Relaxed structures: Ti3SiC

The outermost plane of Ti on both faces of a (001) film of Ti3SiC was replaced by Nb, Hf or Ta. The film has 20 atoms in its cell. They relaxed, at the in-plane lattice that an earlier step gave it.

A (001) film of Ti3SiC, about 12 Å thick (on the ordered crystal's own axes), relaxed in PBEsol:
20
Lattice="7.1542 0 0 0 3.1273 0 0 0 23.7748" pbc="T T F"
Ti 4.931 2.345 6.571
Si 2.946 0.782 6.935
Ti 0.199 0.782 7.754
C 6.056 2.345 8.246
Ti 4.805 0.782 8.969
Ti 2.403 2.345 8.95
C 1.119 0.782 9.596
Ti 6.98 2.345 10.171
Si 4.198 2.345 10.974
Ti 2.135 0.782 11.383
Ti 5.712 0.782 12.392
Si 0.621 2.345 12.801
Ti 3.402 2.345 13.604
C 4.697 0.782 14.179
Ti 1.227 0.782 14.806
Ti 5.98 2.345 14.825
C 2.479 2.345 15.529
Ti 3.776 0.782 16.021
Si 6.523 0.782 16.84
Ti 1.354 2.345 17.204

A (001) film of Ti3SiC, about 12 Å thick (on the ordered crystal's own axes), relaxed in r2SCAN:
20
Lattice="7.1542 0 0 0 3.1273 0 0 0 23.7748" pbc="T T F"
Ti 4.945 2.345 6.509
Si 2.947 0.782 6.887
Ti 0.21 0.782 7.707
C 6.059 2.345 8.197
Ti 4.804 0.782 8.941
Ti 2.405 2.345 8.923
C 1.117 0.782 9.576
Ti 6.973 2.345 10.152
Si 4.188 2.345 10.963
Ti 2.123 0.782 11.381
Ti 5.7 0.782 12.393
Si 0.611 2.345 12.812
Ti 3.396 2.345 13.623
C 4.695 0.782 14.198
Ti 1.227 0.782 14.834
Ti 5.983 2.345 14.852
C 2.482 2.345 15.577
Ti 3.787 0.782 16.067
Si 6.524 0.782 16.888
Ti 1.367 2.345 17.266

A (001) film of Ti3SiC, about 12 Å thick (on the ordered crystal's own axes), with Nb for the outermost Ti, relaxed in PBEsol:
20
Lattice="7.1542 0 0 0 3.1273 0 0 0 23.6333" pbc="T T F"
Nb 4.908 2.345 6.504
Si 2.901 0.782 6.852
Ti 0.212 0.782 7.694
C 6.069 2.345 8.194
Ti 4.79 0.782 8.9
Ti 2.416 2.345 8.863
C 1.127 0.782 9.528
Ti 6.98 2.345 10.098
Si 4.215 2.345 10.905
Ti 2.152 0.782 11.307
Ti 5.73 0.782 12.327
Si 0.638 2.345 12.728
Ti 3.403 2.345 13.535
C 4.704 0.782 14.106
Ti 1.213 0.782 14.733
Ti 5.993 2.345 14.77
C 2.492 2.345 15.439
Ti 3.79 0.782 15.939
Si 6.478 0.782 16.781
Nb 1.33 2.345 17.129

A (001) film of Ti3SiC, about 12 Å thick (on the ordered crystal's own axes), with Nb for the outermost Ti, relaxed in r2SCAN:
20
Lattice="7.1542 0 0 0 3.1273 0 0 0 23.6333" pbc="T T F"
Nb 4.919 2.345 6.444
Si 2.907 0.782 6.806
Ti 0.226 0.782 7.656
C 6.073 2.345 8.145
Ti 2.419 2.345 8.833
Ti 4.787 0.782 8.873
C 1.124 0.782 9.512
Ti 6.97 2.345 10.08
Si 4.206 2.345 10.892
Ti 2.141 0.782 11.304
Ti 5.718 0.782 12.329
Si 0.629 2.345 12.742
Ti 3.393 2.345 13.554
C 4.701 0.782 14.122
Ti 1.21 0.782 14.76
Ti 5.996 2.345 14.8
C 2.496 2.345 15.488
Ti 3.803 0.782 15.977
Si 6.484 0.782 16.827
Nb 1.342 2.345 17.19

A (001) film of Ti3SiC, about 12 Å thick (on the ordered crystal's own axes), with Hf for the outermost Ti, relaxed in PBEsol:
20
Lattice="7.1542 0 0 0 3.1273 0 0 0 23.6333" pbc="T T F"
Hf 4.992 2.345 6.328
Si 2.895 0.782 6.845
Ti 0.194 0.782 7.67
C 6.053 2.345 8.184
Ti 4.803 0.782 8.893
Ti 2.399 2.345 8.882
C 1.123 0.782 9.526
Ti 6.983 2.345 10.1
Si 4.195 2.345 10.902
Ti 2.134 0.782 11.318
Ti 5.711 0.782 12.316
Si 0.618 2.345 12.731
Ti 3.406 2.345 13.534
C 4.7 0.782 14.107
Ti 1.226 0.782 14.74
Ti 5.976 2.345 14.752
C 2.475 2.345 15.449
Ti 3.771 0.782 15.963
Si 6.472 0.782 16.789
Hf 1.415 2.345 17.305

A (001) film of Ti3SiC, about 12 Å thick (on the ordered crystal's own axes), with Hf for the outermost Ti, relaxed in r2SCAN:
20
Lattice="7.1542 0 0 0 3.1273 0 0 0 23.6333" pbc="T T F"
Hf 4.997 2.345 6.268
Si 2.898 0.782 6.8
Ti 0.207 0.782 7.627
C 6.057 2.345 8.134
Ti 4.803 0.782 8.861
Ti 2.403 2.345 8.854
C 1.121 0.782 9.509
Ti 6.977 2.345 10.081
Si 4.187 2.345 10.889
Ti 2.123 0.782 11.316
Ti 5.7 0.782 12.318
Si 0.61 2.345 12.744
Ti 3.4 2.345 13.553
C 4.698 0.782 14.125
Ti 1.225 0.782 14.772
Ti 5.98 2.345 14.779
C 2.48 2.345 15.499
Ti 3.784 0.782 16.007
Si 6.475 0.782 16.834
Hf 1.42 2.345 17.365

A (001) film of Ti3SiC, about 12 Å thick (on the ordered crystal's own axes), with Ta for the outermost Ti, relaxed in PBEsol:
20
Lattice="7.1542 0 0 0 3.1273 0 0 0 23.6333" pbc="T T F"
Ta 4.927 2.345 6.518
Si 2.908 0.782 6.844
Ti 0.198 0.782 7.682
C 6.064 2.345 8.208
Ti 4.787 0.782 8.917
Ti 2.414 2.345 8.855
C 1.129 0.782 9.52
Ti 6.985 2.345 10.099
Si 4.209 2.345 10.912
Ti 2.149 0.782 11.304
Ti 5.726 0.782 12.33
Si 0.632 2.345 12.721
Ti 3.408 2.345 13.535
C 4.706 0.782 14.113
Ti 1.21 0.782 14.716
Ti 5.991 2.345 14.778
C 2.487 2.345 15.425
Ti 3.776 0.782 15.951
Si 6.485 0.782 16.79
Ta 1.35 2.345 17.116

A (001) film of Ti3SiC, about 12 Å thick (on the ordered crystal's own axes), with Ta for the outermost Ti, relaxed in r2SCAN:
20
Lattice="7.1542 0 0 0 3.1273 0 0 0 23.6333" pbc="T T F"
Ta 4.938 2.345 6.464
Si 2.917 0.782 6.799
Ti 0.212 0.782 7.644
C 6.066 2.345 8.159
Ti 2.417 2.345 8.823
Ti 4.783 0.782 8.893
C 1.126 0.782 9.504
Ti 6.976 2.345 10.079
Si 4.199 2.345 10.901
Ti 2.137 0.782 11.301
Ti 5.714 0.782 12.332
Si 0.622 2.345 12.733
Ti 3.399 2.345 13.554
C 4.703 0.782 14.129
Ti 1.206 0.782 14.74
Ti 5.994 2.345 14.811
C 2.489 2.345 15.474
Ti 3.789 0.782 15.99
Si 6.494 0.782 16.835
Ta 1.361 2.345 17.17
